Relaxed structures: amorphous SiO2/HfO2 with an oxide layer of 75% Ti and 25% Pa

Each slab has the added oxide between SiO2 below and HfO2 above. Learned potentials melted, quenched and relaxed it. DFT then relaxed only its middle, for up to 12 steps.

A slab (Hf24O113Pa2Si24Ti6), relaxed in r2SCAN:
169
Lattice="10.5 0 0 0 10.5 0 0 0 29" pbc="T T F"
O 7.008 1.477 5.189
O 7.602 4.289 5.222
O 7.91 9.407 5.274
O 3.692 1.853 5.389
O 8.846 6.849 5.448
O 3.615 4.779 5.49
O 2.352 7.379 5.565
O 5.194 10.15 5.593
O 0.074 8.82 5.798
Si 6.789 10.482 5.834
O 2.514 9.981 5.891
Si 7.038 2.917 5.959
Si 9.007 8.393 6
Si 3.836 0.393 6.143
Si 3.943 3.288 6.144
Si 7.943 5.652 6.095
Si 2.973 6.073 6.312
Si 1.629 8.667 6.286
O 6.534 6.389 6.407
O 5.534 3.272 6.5
O 8.116 2.613 7.125
O 1.665 5.462 7.063
O 4.109 6.675 7.318
O 2.869 3.189 7.374
O 8.678 5.124 7.459
O 6.96 10.434 7.454
O 8.649 8.45 7.599
O 3.984 0.674 7.749
O 0.127 3.354 7.677
Si 5.672 6.67 7.738
Si 1.584 4.051 7.842
O 1.655 8.47 7.912
Si 9.042 3.619 7.973
O 6.181 8.06 8.434
Si 7.398 9.168 8.375
O 5.913 5.393 8.706
Si 3.924 0.414 9.363
O 1.866 4.089 9.437
O 8.544 3.664 9.513
Si 1.613 8.946 9.455
O 0.515 10.118 9.667
O 3.076 9.585 9.751
O 7.78 9.739 9.814
O 3.13 1.684 9.992
O 5.351 0.162 10.129
O 4.456 3.843 10.108
Si 5.406 5.128 10.22
O 9.359 1.458 10.293
Si 2.973 3.266 10.298
O 1.246 7.791 10.542
Si 10.343 0.369 10.919
Si 8.709 2.822 10.88
O 4.553 6.377 10.859
Si 6.553 9.815 10.874
O 6.292 8.257 11.134
O 6.58 4.884 11.317
O 7.414 2.456 11.783
O 2.422 3.538 11.803
O 9.887 3.57 11.768
O 0.985 1.189 11.857
Si 5.211 7.42 11.948
O 9.67 10.001 12.086
Si 1.131 7.616 12.163
O 6.963 10.419 12.305
O 2.098 6.36 12.555
O 4.157 8.438 12.551
Ti 0.755 2.842 12.678
O 10.114 7.278 12.752
Si 6.166 4.971 12.917
O 1.562 9.032 12.889
Ti 6.496 1.452 13.094
O 4.689 4.3 13.099
O 5.929 6.575 13.149
O 4.729 0.976 13.232
Ti 2.951 4.909 13.253
Hf 3.405 9.974 13.463
Hf 0.062 10.482 13.807
O 7.214 4.239 13.885
O 10.091 2.024 13.953
O 1.762 3.742 14.075
Si 9.916 6.782 14.301
O 9.895 5.158 14.352
O 1.898 0.48 14.491
O 7.372 1.49 14.731
O 0.754 7.364 14.981
O 3.159 5.607 15.052
Pa 8.825 3.586 15.216
O 8.639 7.293 15.194
O 3.703 9.254 15.313
O 9.347 10.089 15.298
O 3.355 2.136 16.09
Hf 2.403 3.854 16.12
Ti 8.157 0.564 16.263
Pa 2.387 7.324 16.265
Hf 2.783 0.327 16.386
O 0.625 2.93 16.454
O 8.026 5.134 16.488
Si 8.145 6.751 16.673
O 1.434 9.137 16.737
O 8.611 2.295 16.857
O 1.236 5.531 16.929
O 6.861 10.386 17.293
O 6.927 7.54 17.427
O 3.559 4.366 17.656
O 9.317 7.007 17.838
O 3.966 7.684 17.837
O 4.146 0.054 17.953
O 1.532 0.585 18.003
O 9.532 0.308 18.052
Hf 0.175 2.163 18.241
Hf 5.586 9.037 18.223
O 9.886 4.1 18.491
O 1.306 7.547 18.527
Ti 0.388 5.744 18.614
Ti 0.644 9.339 18.607
O 1.927 2.542 19.362
O 7.235 2.193 19.458
Hf 3.406 4.042 19.549
Hf 8.206 0.476 19.63
Hf 3.118 0.739 19.601
O 7.244 5.606 19.58
Hf 8.205 7.331 19.607
O 7.125 9.162 19.621
Hf 8.229 3.902 19.68
O 1.856 5.465 19.658
Hf 3.066 7.421 19.685
O 1.942 9.51 19.843
O 4.499 9.056 20.04
O 9.76 9.113 19.962
O 9.68 2.058 20.091
O 4.39 2.244 20.087
O 4.335 5.841 20.112
O 9.735 5.968 20.154
O 3.276 0.488 21.733
O 8.526 0.471 21.733
O 3.277 3.982 21.727
O 8.526 3.972 21.727
O 3.276 7.49 21.73
O 8.526 7.474 21.731
O 0.555 0.481 21.929
O 5.805 0.479 21.926
O 0.555 3.979 21.928
O 5.805 3.979 21.922
O 0.553 7.484 21.93
O 5.805 7.482 21.924
Hf 4.69 2.23 22.212
Hf 9.941 2.228 22.214
Hf 4.693 5.731 22.208
Hf 9.943 5.728 22.213
Hf 4.689 9.231 22.215
Hf 9.939 9.231 22.217
Hf 2.026 0.484 23.32
Hf 7.275 0.474 23.317
Hf 2.031 3.982 23.315
Hf 7.278 3.974 23.312
Hf 2.028 7.484 23.317
Hf 7.276 7.475 23.316
O 0.88 2.233 23.745
O 3.324 2.237 23.688
O 6.129 2.227 23.74
O 8.57 2.223 23.685
O 0.886 5.733 23.74
O 3.326 5.734 23.681
O 6.133 5.728 23.736
O 8.575 5.718 23.686
O 0.878 9.236 23.746
O 3.321 9.235 23.69
O 6.128 9.227 23.743
O 8.57 9.22 23.691

A slab (Hf24O113Pa2Si24Ti6), relaxed in r2SCAN:
169
Lattice="10.5 0 0 0 10.5 0 0 0 29" pbc="T T F"
O 9.705 2.914 5.245
O 0.666 5.363 5.163
O 2.442 7.147 5.532
O 4.953 0.424 5.603
O 10.183 0.298 5.672
O 7.594 1.298 5.683
O 0.193 8.203 5.769
O 2.316 9.972 5.769
Si 9.18 1.547 6.021
Si 10.303 4.247 5.978
O 4.221 5.457 6.011
Si 0.956 6.766 5.986
O 5.508 2.968 6.139
O 4.506 8.368 6.231
Si 0.749 9.684 6.235
Si 6.073 1.426 6.285
O 6.653 5.391 6.276
Si 3.874 9.891 6.306
O 9.153 5.271 6.437
Si 3.725 6.947 6.468
Si 5.353 4.503 6.656
O 0.578 3.699 7.3
Si 7.882 5.614 7.282
O 9.308 1.839 7.62
O 0.909 6.389 7.585
O 6.154 0.969 7.851
O 7.91 7.113 7.932
O 0.769 9.697 7.868
O 3.804 10.355 7.87
O 3.369 6.848 8.065
O 5.13 4.514 8.277
Si 10.492 2.656 8.395
O 7.689 4.542 8.503
Si 4.909 0.551 8.82
O 1.204 1.643 8.773
Si 2.011 6.292 8.771
O 4.253 1.959 9.313
Si 1.28 9.125 9.341
Si 6.307 4.761 9.36
O 1.127 7.531 9.514
O 1.96 4.96 9.622
Si 8.1 6.877 9.622
O 9.904 3.345 9.687
O 9.324 5.856 9.989
O 6.621 6.24 10.013
O 5.486 10.306 10.141
O 0.424 10.171 10.245
Si 1.08 1.14 10.398
O 2.632 9.116 10.39
O 6.05 3.665 10.479
O 8.562 8.066 10.637
Si 3.764 2.299 10.81
Si 9.615 4.479 10.778
O 2.553 1.259 11.056
O 3.317 3.762 11.23
O 2.86 6.585 11.208
Si 2.246 5.027 11.306
O 0.163 1.835 11.572
Si 2.281 8.049 11.609
Si 5.699 0.337 11.662
O 8.327 4.046 11.657
O 0.516 4.762 11.672
O 5.026 1.848 11.815
O 7.25 0.748 12.01
O 0.667 7.858 12.027
Si 9.521 8.048 12.009
Ti 6.628 3.432 12.165
O 9.426 9.617 12.393
O 5.114 9.87 12.753
O 5.62 4.546 13.005
Si 8.281 0.025 13.068
O 2.469 5.086 13.05
O 2.822 8.527 13.085
Si 0.188 1.506 13.166
O 9.067 7.12 13.26
O 1.141 0.221 13.461
O 9.153 1.247 13.68
O 9.207 4.071 13.985
O 7.54 9.521 14.045
O 0.86 2.667 14.076
Ti 3.893 4.433 14.169
Pa 0.487 5.044 14.159
Ti 4.299 9.095 14.214
O 4.093 2.672 14.278
O 5.035 7.638 14.66
Pa 1.024 9.085 14.787
Ti 8.02 7.946 14.948
O 6.648 2.894 15.033
O 1.238 6.993 15.06
O 2.271 4.225 15.421
O 7.27 6.119 15.453
O 2.99 9.381 15.541
Hf 8.027 4.28 15.575
Ti 5.132 2.07 15.714
O 4.521 5.212 15.691
O 9.59 8.41 15.726
O 5.576 0.31 15.83
Ti 1.585 2.032 15.847
O 9.982 5.32 15.958
O 0.499 0.478 16.081
O 3.109 1.308 16.248
O 6.906 8.454 16.258
Hf 5.624 6.792 16.538
Hf 0.357 6.749 17.15
O 4.765 3.072 17.284
O 8.306 3.608 17.338
O 1.181 8.691 17.284
O 1.35 3.038 17.353
Hf 3.113 4.5 17.369
O 4.706 8.559 17.454
Hf 6.299 10.068 17.647
Hf 2.989 9.839 17.781
O 8.282 9.6 17.924
O 1.692 5.694 17.968
Hf 10.24 10.125 18.031
O 4.296 5.995 18.086
O 9.355 6.661 18.328
O 6.611 6.854 18.375
O 4.503 0.475 18.512
O 6.819 1.375 18.483
O 1.608 0.501 18.704
O 9.754 1.401 18.753
Hf 8.26 2.784 19.078
Hf 4.997 2.323 19.167
Hf 1.052 2.412 19.231
Hf 8.221 7.941 19.2
Hf 4.783 7.549 19.288
O 3.071 3.35 19.369
O 3.189 8.788 19.527
O 6.338 8.992 19.634
O 6.466 3.629 19.71
O 10.043 3.686 19.716
O 9.968 9.032 19.677
O 1.251 2.443 21.325
O 4.754 2.44 21.32
O 8.252 2.444 21.319
O 1.259 7.693 21.306
O 4.754 7.692 21.317
O 8.253 7.694 21.31
O 1.259 4.968 21.509
O 4.756 4.968 21.51
O 8.256 4.971 21.508
O 1.257 10.223 21.503
O 4.758 10.219 21.516
O 8.255 10.222 21.511
Hf 3.007 3.853 21.803
Hf 6.506 3.854 21.799
Hf 10.005 3.856 21.804
Hf 3.006 9.105 21.795
Hf 6.507 9.106 21.801
Hf 10.006 9.109 21.789
Hf 1.255 1.188 22.905
Hf 4.757 1.191 22.905
Hf 8.256 1.193 22.903
Hf 1.259 6.445 22.893
Hf 4.758 6.439 22.9
Hf 8.257 6.444 22.895
O 3.002 0.042 23.324
O 6.509 0.043 23.331
O 10.008 0.045 23.321
O 3.006 2.485 23.279
O 6.504 2.485 23.274
O 9.999 2.489 23.281
O 3.009 5.295 23.325
O 6.507 5.293 23.323
O 10.008 5.299 23.323
O 3.001 7.737 23.27
O 6.51 7.734 23.273
O 10.007 7.739 23.26

A slab (Hf24O113Pa2Si24Ti6), relaxed in r2SCAN:
169
Lattice="10.5 0 0 0 10.5 0 0 0 29" pbc="T T F"
O 9.567 7.525 5.083
O 6.724 8.22 5.062
O 1.742 6.793 5.539
O 4.538 7.1 5.583
Si 8.147 7.855 5.851
Si 5.357 8.448 6
Si 0.199 6.823 6.061
O 7.968 3.675 6.232
O 10.166 5.298 6.311
Si 3.17 6.574 6.311
O 4.016 9.436 6.342
O 6.979 1.038 6.524
O 5.403 3.307 6.512
O 3.407 5.007 6.563
O 8.493 9.266 6.633
O 7.877 6.436 6.696
Si 6.842 2.643 6.859
Si 8.683 5.002 6.917
Si 7.304 10.127 7.345
O 6.141 8.973 7.357
Si 4.506 4.257 7.478
O 0.11 7.643 7.463
O 3.148 7.397 7.716
Si 3.329 9.028 7.79
O 1.824 9.548 8.04
O 5.345 5.358 8.392
O 6.963 2.756 8.469
O 3.683 3.305 8.489
O 8.854 4.557 8.49
Si 0.592 8.653 8.627
O 7.638 0.006 8.871
O 9.391 1.949 9.117
O 4.172 9.455 9.106
O 10.077 9.801 9.11
Si 8.336 3.212 9.244
Si 9.035 0.406 9.546
O 0.984 7.761 9.897
Si 5.19 5.737 9.964
Si 3.557 3.298 10.125
O 4.31 7.066 10.174
O 6.418 8.583 10.348
O 8.925 7.319 10.396
Si 4.77 8.605 10.387
O 6.664 5.996 10.58
O 4.221 1.947 10.73
O 2.037 3.522 10.688
O 4.433 4.534 10.701
O 8.077 3.538 10.796
Si 7.392 7.405 10.917
Si 10.454 7.136 10.963
O 8.861 0.242 11.133
O 0.382 5.593 11.137
Si 1.093 4.288 11.764
O 4.284 8.98 11.919
O 1.034 0.602 12.044
Si 4.765 1.618 12.227
O 10.317 3.358 12.186
O 5.953 0.5 12.279
Si 8.662 3.506 12.314
O 0.121 7.931 12.344
O 7.425 7.643 12.524
Ti 9.772 0.815 12.566
O 8.405 2.049 12.966
O 5.361 2.933 12.956
O 3.444 1.166 13.08
O 1.934 4.634 13.113
O 8.06 4.756 13.166
Si 2.009 0.497 13.323
O 3.398 6.832 13.412
Ti 3.887 8.557 13.699
O 9.377 9.958 13.677
O 2.156 9.442 13.837
Pa 6.947 9.92 13.803
Ti 7.288 6.333 13.931
Si 2.364 5.814 14.143
Ti 0.052 8.149 14.139
O 5.744 7.802 14.303
O 1.156 1.345 14.436
O 5.744 5.207 14.394
O 9.016 7.11 14.402
Ti 5.914 3.382 14.646
O 1.092 6.699 14.596
O 4.914 10.083 14.638
O 6.612 1.505 14.838
O 9.459 2.611 15.37
O 3.169 5.232 15.449
O 4.385 2.764 15.59
Si 0.348 1.873 15.728
O 7.576 9.907 15.692
O 7.184 6.453 15.899
Hf 5.019 6.573 15.9
O 3.535 8.001 15.87
Ti 4.883 0.96 15.962
O 10.336 8.532 16.049
O 6.988 3.503 16.28
Hf 8.06 1.524 16.398
Hf 9.054 6.846 16.474
O 3.329 0.354 16.563
O 10.144 0.67 16.584
O 1.306 2.848 16.624
Hf 3.118 3.835 17.027
O 9.667 5.157 17.057
O 6.084 1.341 17.4
O 4.806 5.075 17.471
O 5.456 7.547 17.642
Pa 3.04 9.024 17.732
Hf 10.124 9.489 17.813
O 1.786 4.969 17.992
O 8.582 8.011 18.031
O 8.299 0.034 18.113
O 8.649 2.716 18.234
Hf 6.212 3.622 18.175
Hf 0.002 3.856 18.287
O 1.416 10.424 18.296
O 4.231 2.76 18.442
O 0.93 7.884 18.39
O 4.88 9.876 18.441
Hf 6.769 8.881 18.551
O 0.893 2.318 19.324
O 3.292 7.656 19.309
Hf 4.927 1.107 19.497
Hf 1.609 6.306 19.533
Hf 5.027 6.397 19.496
O 6.438 4.972 19.645
Hf 8.26 1.304 19.655
Si 1.318 0.835 19.769
O 6.539 2.38 19.778
O 10.459 5.045 19.89
O 10.256 0.072 20.006
O 2.975 0.382 20.005
O 6.399 7.765 20.016
O 6.715 10.43 20.031
O 3.293 5.259 20.068
O 1.429 6.327 21.647
O 4.925 6.33 21.649
O 8.425 6.332 21.646
O 1.421 1.078 21.654
O 4.933 1.079 21.651
O 8.426 1.085 21.652
O 1.427 3.798 21.843
O 4.926 3.8 21.839
O 8.426 3.805 21.847
O 1.424 9.05 21.844
O 4.925 9.052 21.848
O 8.425 9.055 21.843
Hf 3.176 4.916 22.13
Hf 6.675 4.919 22.129
Hf 10.177 4.917 22.129
Hf 3.175 10.164 22.134
Hf 6.675 10.17 22.136
Hf 10.175 10.17 22.136
Hf 1.425 2.331 23.237
Hf 4.927 2.333 23.234
Hf 8.425 2.332 23.238
Hf 1.424 7.578 23.233
Hf 4.924 7.579 23.235
Hf 8.424 7.582 23.231
O 3.178 1.036 23.604
O 6.679 1.038 23.612
O 10.173 1.037 23.612
O 3.176 6.283 23.605
O 6.674 6.287 23.604
O 10.178 6.286 23.601
O 3.176 3.478 23.66
O 6.673 3.481 23.658
O 10.177 3.48 23.661
O 3.172 8.726 23.663
O 6.675 8.728 23.661
O 10.173 8.727 23.66

A slab (Hf24O113Pa2Si24Ti6), relaxed in r2SCAN:
169
Lattice="10.5 0 0 0 10.5 0 0 0 29" pbc="T T F"
O 8.241 4.316 5.14
O 5.349 4.508 5.273
O 0.232 5.026 5.26
O 10.277 2.437 5.662
O 2.716 5.594 5.673
O 0.695 7.567 5.73
Si 9.689 3.949 5.846
O 0.072 10.287 5.908
Si 6.854 4.629 5.955
O 8.18 1.117 6.102
Si 1.188 6.043 6.077
O 2.595 9.152 6.089
Si 3.985 4.705 6.199
O 5.634 1.477 6.322
O 3.477 3.138 6.437
Si 0.996 9.025 6.396
Si 9.772 1.103 6.46
O 6.851 6.189 6.465
O 5.046 8.304 6.901
Si 7.044 1.832 7.017
Si 4.295 1.884 7.134
O 6.988 3.467 7.106
Si 3.743 9.258 7.238
O 4.532 5.652 7.449
Si 5.669 6.847 7.404
O 3.729 0.395 7.452
O 9.613 4.097 7.473
O 0.929 5.877 7.688
O 0.747 9.041 8.007
O 9.845 1.242 8.111
O 7.288 1.22 8.513
O 4.702 2.615 8.519
Si 10.188 5.199 8.511
O 3.22 8.6 8.631
O 8.946 6.193 8.796
O 6.398 7.083 8.829
Si 8.715 1.113 9.232
Si 10.415 9.402 9.41
O 2.899 4.188 9.526
O 8.89 10.022 9.559
Si 7.58 6.214 9.657
Si 3.734 2.838 9.822
O 0.412 4.872 9.921
O 2.826 1.508 10.028
O 0.756 0.088 10.078
O 7.305 4.636 10.072
O 8.96 2.397 10.189
O 2.393 6.759 10.249
Si 3.256 8.12 10.165
Si 1.951 5.185 10.401
O 10.299 8.188 10.482
Si 2.037 0.438 10.937
O 4.685 8.037 10.927
Si 7.984 3.444 10.989
O 8.012 6.992 10.99
O 2.769 9.429 11.14
O 4.502 2.999 11.232
O 5.122 0.399 11.634
O 6.936 2.383 11.572
Si 9.24 7.79 11.67
O 2.11 4.769 11.931
Si 5.468 1.938 11.982
O 8.769 4.149 12.197
O 1.65 0.982 12.397
Ti 4.587 9.2 12.371
O 8.427 8.917 12.567
O 10.146 7.06 12.802
O 6.48 7.155 13.15
O 4.374 5.294 13.545
O 5.374 2.117 13.617
O 4.147 7.921 13.634
Si 9.238 4.067 13.743
Si 7.319 8.472 13.676
O 6.172 9.663 13.729
O 0.343 4.123 13.832
O 3.649 10.367 13.764
Pa 2.383 4.569 13.994
Si 5.121 6.654 13.964
Ti 1.98 0.448 14.138
O 1.044 9.367 14.094
Ti 0.528 7.662 14.309
O 2.392 2.379 14.542
O 8.659 2.722 14.45
O 1.916 6.575 14.456
Ti 5.232 0.647 14.615
O 8.675 5.321 14.605
O 7.935 8.076 15.115
O 5.681 6.465 15.495
O 6.519 0.787 16.001
O 4.099 0.981 16.034
Hf 7.672 6.262 15.958
O 1.58 0.651 16.136
O 3.923 3.901 16.105
O 10.472 7.578 16.098
Hf 7.989 2.206 16.195
Ti 2.468 2.487 16.414
O 1.409 4.133 16.383
O 6.912 4.122 16.39
O 9.338 0.895 16.603
Pa 5.262 4.295 17.621
Hf 0.346 0.348 17.667
Hf 5.173 0.661 17.703
O 9.157 5.985 17.724
O 9.028 3.163 17.787
O 6.668 6.443 17.826
Ti 10.457 7.663 17.852
O 1.111 2.323 17.964
O 3.77 2.341 18.013
Hf 0.221 4.351 17.998
O 9.375 9.236 18.001
O 4.051 9.405 17.965
O 4.097 6.125 18.091
O 6.543 2.098 18.239
O 1.337 8.949 18.23
O 6.496 9.648 18.347
O 1.127 6.277 18.479
Hf 5.326 7.842 18.521
O 6.731 4.372 19.421
Hf 8.024 2.728 19.482
Hf 7.95 6.032 19.482
Hf 8.102 9.375 19.508
Hf 2.761 9.583 19.524
O 1.433 0.601 19.628
Hf 2.51 2.365 19.584
O 1.487 4.137 19.607
Hf 2.757 5.794 19.566
O 8.845 0.782 19.88
O 4.04 0.7 19.957
O 3.964 4.18 19.952
O 9.268 4.345 20.006
O 3.779 7.738 20.004
O 6.691 7.7 19.968
O 9.3 7.651 19.961
O 2.8 2.485 21.646
O 8.05 2.479 21.647
O 2.799 5.98 21.646
O 8.049 5.982 21.646
O 2.798 9.479 21.645
O 8.048 9.481 21.647
O 0.08 2.48 21.842
O 5.328 2.48 21.844
O 0.078 5.976 21.843
O 5.328 5.982 21.841
O 0.076 9.479 21.843
O 5.329 9.481 21.843
Hf 4.216 0.73 22.127
Hf 9.465 0.73 22.129
Hf 4.214 4.231 22.129
Hf 9.464 4.228 22.13
Hf 4.214 7.731 22.128
Hf 9.463 7.727 22.128
Hf 1.552 2.479 23.233
Hf 6.802 2.48 23.233
Hf 1.552 5.977 23.233
Hf 6.8 5.98 23.232
Hf 1.551 9.478 23.23
Hf 6.802 9.48 23.234
O 2.848 0.731 23.598
O 8.099 0.733 23.604
O 2.848 4.233 23.605
O 8.096 4.231 23.601
O 2.849 7.73 23.603
O 8.1 7.73 23.605
O 0.407 0.73 23.656
O 5.656 0.73 23.658
O 0.405 4.228 23.659
O 5.655 4.232 23.657
O 0.407 7.728 23.653
O 5.657 7.732 23.655

A slab (Hf24O113Pa2Si24Ti6), relaxed in r2SCAN:
169
Lattice="10.5 0 0 0 10.5 0 0 0 29" pbc="T T F"
O 6.974 1.133 5.082
O 1.548 0.157 5.307
O 4.211 0.313 5.263
O 9.504 0.503 5.272
O 8.792 3.213 5.272
Si 8.408 1.641 5.671
O 10.424 8.464 5.8
Si 5.689 0.572 5.933
O 9.564 5.928 5.92
Si 2.854 0.858 5.979
Si 0.152 10.073 5.966
O 3.076 2.492 6.054
Si 8.686 4.574 6.218
O 7.142 5.053 6.199
O 6.045 9.573 6.427
Si 9.586 7.378 6.697
O 4.683 4.481 6.816
O 8.088 7.968 6.797
O 5.433 1.809 6.97
Si 4.251 2.934 7.115
O 8.391 1.663 7.306
Si 5.97 5.375 7.263
O 5.741 6.997 7.342
Si 6.633 8.383 7.34
O 2.651 0.529 7.589
O 0.504 2.255 7.644
O 0.215 10.229 7.601
O 9.149 4.119 7.711
Si 9.465 2.589 8.108
Si 1.196 0.878 8.223
O 10.138 7.206 8.231
O 3.826 2.789 8.655
O 6.43 4.784 8.699
O 6.766 9.087 8.782
O 5.788 0.932 9.485
O 9.396 2.682 9.724
O 8.098 6.727 9.743
Si 9.74 6.704 9.703
O 0.929 0.69 9.792
Si 4.448 1.8 9.838
Si 6.992 5.554 10.021
Si 6.309 9.982 10.032
O 10.188 5.196 10.105
O 3.459 0.63 10.42
Si 9.315 3.971 10.729
O 0.009 7.703 10.716
O 7.767 4.413 10.835
O 5.128 9.209 10.83
O 5.762 6.115 10.89
O 4.828 2.833 11.018
O 2.611 8.563 11.027
O 7.485 10.216 11.122
Si 3.689 9.759 11.3
Si 0.556 0.703 11.363
O 9.558 1.128 11.69
Si 1.149 8.287 11.705
O 1.603 1.736 12.022
O 7.179 2.16 12.134
O 0.693 9.778 12.108
Si 8.068 0.814 12.161
O 1.981 4.391 12.236
O 9.751 3.732 12.265
Si 5.721 2.825 12.366
Si 5.489 5.929 12.484
O 3.958 6.301 12.846
O 5.788 4.358 12.858
O 3.671 10.139 12.884
O 1.222 7.299 13.022
O 6.435 6.974 13.294
O 5 1.849 13.432
Ti 1.858 2.835 13.391
Ti 2.377 5.599 13.389
O 8.131 0.346 13.706
O 8.847 6.002 13.845
Ti 9.562 4.273 14.001
Si 4.04 0.706 14.059
O 0.348 2.59 14.37
O 3.076 4.149 14.459
O 0.614 5.169 14.472
O 2.718 1.547 14.561
O 9.9 9.04 14.573
Hf 10.331 7.116 14.745
Ti 7.175 6.81 14.948
Si 8.684 10.007 14.964
O 6.603 5.175 15.233
O 4.722 10.435 15.303
O 8.545 3.447 15.371
O 7.43 9.102 15.461
O 1.477 7.074 16.001
O 5.336 2.957 16.059
O 5.722 7.355 16.059
O 9.194 0.508 16.203
Ti 3.663 3.655 16.205
O 8.842 6.834 16.214
Hf 0.794 1.915 16.253
Ti 6.986 3.765 16.292
Hf 5.714 9.321 16.551
O 1.709 3.627 16.678
O 3.913 5.337 16.764
O 2.197 0.876 17.065
Pa 1.655 5.93 17.624
O 10.212 4.925 17.839
O 7.029 5.06 17.756
O 4.361 8.423 17.818
Hf 5.235 6.5 17.943
O 10.264 2.044 18.007
O 7.302 2.593 17.964
Hf 8.466 0.989 18.092
O 6.793 10.245 18.082
O 3.609 3.071 18.279
Hf 8.728 6.392 18.253
O 0.024 7.468 18.298
O 7.038 7.604 18.279
Hf 2.834 1.177 18.894
O 3.417 6.391 18.943
O 1.674 9.994 19.334
O 1.651 4.797 19.543
O 8.979 10.105 19.46
O 4.249 10.497 19.475
Pa 10.383 3.58 19.6
Hf 6.917 3.737 19.647
O 5.454 5.179 19.646
Hf 3.483 8.665 19.695
Hf 7.126 8.937 19.735
O 8.646 4.934 19.824
Hf 0.125 8.828 19.777
Hf 3.715 4.223 19.883
O 1.75 2.313 20.235
O 8.657 2.335 20.164
O 8.72 7.676 20.196
O 5.237 2.715 20.305
O 1.725 7.675 20.337
O 5.34 7.938 20.26
O 0.002 3.646 21.895
O 3.494 3.646 21.892
O 7.005 3.644 21.894
O 0 8.894 21.887
O 3.497 8.893 21.887
O 7.006 8.893 21.888
O 3.496 1.117 22.086
O 7.002 1.116 22.084
O 10.498 1.117 22.089
O 3.5 6.365 22.087
O 6.998 6.364 22.083
O 10.497 6.365 22.087
Hf 1.747 2.232 22.378
Hf 5.249 2.23 22.371
Hf 8.75 2.234 22.376
Hf 1.748 7.48 22.369
Hf 5.25 7.48 22.372
Hf 8.749 7.482 22.369
Hf 3.497 4.894 23.478
Hf 6.998 4.896 23.477
Hf 10.498 4.895 23.48
Hf 3.497 10.141 23.473
Hf 7 10.145 23.473
Hf 10.498 10.142 23.475
O 5.245 3.599 23.842
O 1.751 8.845 23.843
O 5.25 8.848 23.842
O 8.752 8.848 23.845
O 1.747 0.788 23.904
O 5.249 0.789 23.896
O 8.748 0.791 23.903
O 1.75 3.598 23.854
O 8.753 3.599 23.853
O 1.747 6.041 23.901
O 5.25 6.042 23.904
O 8.745 6.043 23.901
